Relaxed surfaces of TiBeB (P63/mmc)

Miller indices refer to the conventional cell with roughly a = 3.2 Å, c = 6.2 Å. A slab's termination, or an adsorbate's site, needn't be the most stable one. Unless it was free, the lattice is the bulk crystal's, which may come from another functional.

A (0001) slab (6 B, 6 Be and 6 Ti atoms), relaxed in r2SCAN with the first 9 atoms held:
18
Lattice="3.2856 0 0 -1.6428 2.8454 0 0 0 31.7826" pbc="T T F"
Ti 0 0 12.009
Be 1.643 0.948 13.562
B 0 1.897 13.562
Ti 0 0 15.115
B 1.643 0.948 16.668
Be 0 1.897 16.668
Ti 0 0 18.221
Be 1.643 0.948 19.774
B 0 1.897 19.774
Be 1.643 0.948 7.451
B 0 1.897 7.877
Ti 0 0 8.93
Be 0 1.897 10.426
B 1.643 0.948 10.599
Ti 0 0 21.299
B 1.643 0.948 22.927
Be 0 1.897 22.893
Ti 0 0 24.292

A (10-12) slab (10 B, 10 Be and 10 Ti atoms), relaxed in r2SCAN:
30
Lattice="3.2856 0 0 0 8.4245 0 0 0 23.7916" pbc="T T F"
Be 1.643 0.433 7.287
B 0 4.891 7.662
Ti 1.643 6.372 7.706
Ti 0 2.219 7.819
Be 1.643 4.03 7.998
B 0 8.272 7.965
B 1.643 2.724 9.416
Be 0 6.931 9.372
Ti 1.643 0.329 9.739
Ti 0 4.531 9.871
Be 0 2.113 10.166
B 1.643 6.365 10.168
B 0 0.852 11.531
Be 1.643 5.092 11.577
Ti 1.643 2.658 11.896
Ti 0 6.871 11.896
Be 1.643 0.224 12.215
B 0 4.464 12.261
Be 0 3.203 13.625
B 1.643 7.376 13.624
Ti 0 0.786 13.92
Ti 1.643 4.988 14.053
B 1.643 2.593 14.376
Be 0 6.81 14.42
Be 1.643 1.287 15.793
B 0 5.469 15.826
Ti 0 3.098 15.972
B 0 0.426 16.13
Ti 1.643 7.369 16.085
Be 1.643 4.884 16.505

A (10-11) slab (20 B, 20 Be and 20 Ti atoms), relaxed in r2SCAN:
60
Lattice="6.5711 0 0 1.6428 6.8325 0 0 0 27.6345" pbc="T T F"
Be 1.719 0.909 7.602
Ti 6.464 2.644 7.655
Be 3.201 2.521 8.074
B 3.287 0.561 8.444
B 6.664 0.567 8.425
Ti 3.289 5.544 8.686
Ti 6.57 5.627 8.685
B 1.613 3.755 8.788
B 4.893 3.765 8.822
Be 6.554 3.431 9.765
Be 3.266 3.463 9.807
Ti 4.929 1.583 9.894
Ti 1.627 1.609 9.992
Be 1.65 6.614 10.135
Be 4.933 6.619 10.141
B 3.286 6.227 10.993
B 6.576 6.207 10.98
Ti 4.921 4.446 11.247
Ti 1.636 4.449 11.263
B 3.278 2.623 11.468
B 6.573 2.626 11.458
Be 4.928 2.238 12.304
Be 1.639 2.253 12.331
Ti 3.283 0.448 12.526
Ti 6.576 0.445 12.517
Be 3.286 5.477 12.739
Be 6.569 5.479 12.733
B 1.643 5.088 13.591
B 4.927 5.093 13.602
Ti 3.292 3.277 13.812
Ti 6.564 3.278 13.823
B 1.643 1.467 14.044
B 4.93 1.463 14.033
Be 3.287 1.076 14.901
Be 6.57 1.078 14.895
Ti 3.281 6.11 15.118
Ti 6.574 6.108 15.109
Be 1.647 4.303 15.304
Be 4.928 4.317 15.33
B 3.284 3.93 16.177
B 6.578 3.933 16.167
Ti 1.65 2.106 16.372
Ti 4.936 2.109 16.387
B 6.57 0.328 16.641
B 3.281 0.349 16.655
Be 3.278 6.774 17.499
Be 6.567 6.769 17.493
Ti 1.659 4.947 17.643
Ti 4.928 4.972 17.74
Be 6.59 3.092 17.827
Be 3.302 3.125 17.869
B 1.673 2.801 18.846
B 4.963 2.79 18.813
Ti 3.286 0.928 18.95
Ti 6.567 1.011 18.949
B 3.193 5.988 19.21
B 6.569 5.995 19.191
Be 6.655 4.034 19.56
Ti 3.392 3.911 19.979
Be 1.566 5.647 20.032

A (10-13) slab (28 B, 28 Be and 28 Ti atoms), relaxed in r2SCAN:
84
Lattice="3.2856 0 0 0 21.1142 0 0 0 26.4196" pbc="T T F"
Be 0 2.393 7.457
Be 1.643 13.039 7.547
Ti 0 21.033 7.551
B 1.643 1.628 7.959
Ti 1.643 4.056 8.349
B 0 12.635 8.347
Ti 0 14.805 8.262
B 0 17.392 8.635
B 1.643 6.7 8.717
Be 1.643 16.481 8.778
Be 0 5.79 8.89
Be 0 10.727 8.922
Ti 0 8.145 9.032
Ti 1.643 18.857 9.009
Be 1.643 0.146 9.179
B 1.643 9.908 9.633
B 0 20.52 9.738
Ti 1.643 12.322 9.837
Ti 0 1.845 9.869
B 0 4.239 10.028
B 1.643 14.916 9.955
Be 0 14.023 10.477
Be 1.643 3.48 10.63
Ti 0 16.51 10.716
Ti 1.643 5.907 10.81
Be 1.643 8.351 10.773
Be 0 18.944 10.807
Ti 0 10.09 11.412
B 1.643 18.216 11.429
B 0 7.635 11.452
B 0 12.518 11.64
Ti 1.643 20.639 11.564
B 1.643 1.956 11.712
Be 1.643 11.762 12.188
Be 0 1.206 12.254
Ti 1.643 14.197 12.347
Ti 0 3.643 12.446
Be 1.643 16.661 12.505
Be 0 6.104 12.598
B 1.643 5.335 13.14
B 0 15.886 13.052
Ti 1.643 7.783 13.21
Ti 0 18.34 13.21
B 1.643 10.231 13.279
B 0 20.795 13.368
Be 0 9.463 13.822
Be 1.643 20.02 13.914
Ti 0 11.924 13.974
Ti 1.643 1.37 14.072
Be 1.643 3.805 14.232
Be 0 14.36 14.166
B 1.643 13.61 14.708
B 0 3.049 14.78
Ti 1.643 16.042 14.855
Ti 0 5.476 15.008
B 0 7.932 14.968
B 1.643 18.465 14.991
Be 1.643 7.215 15.647
Ti 1.643 9.66 15.61
Be 0 17.737 15.613
Ti 0 20.171 15.704
Be 1.643 12.086 15.789
Be 0 1.544 15.942
B 0 11.328 16.391
B 1.643 0.65 16.465
Ti 1.643 3.244 16.583
Ti 0 13.721 16.55
B 0 16.16 16.681
B 1.643 5.658 16.786
Be 1.643 15.421 17.24
Ti 0 7.422 17.387
Ti 1.643 17.824 17.411
Be 0 4.84 17.498
Be 0 9.776 17.529
Be 1.643 20.2 17.641
B 1.643 8.867 17.703
B 0 19.289 17.785
B 0 2.931 18.072
Ti 1.643 11.511 18.07
Ti 0 0.762 18.157
B 1.643 13.939 18.461
Be 1.643 2.528 18.873
Ti 0 15.648 18.869
Be 0 13.173 18.963
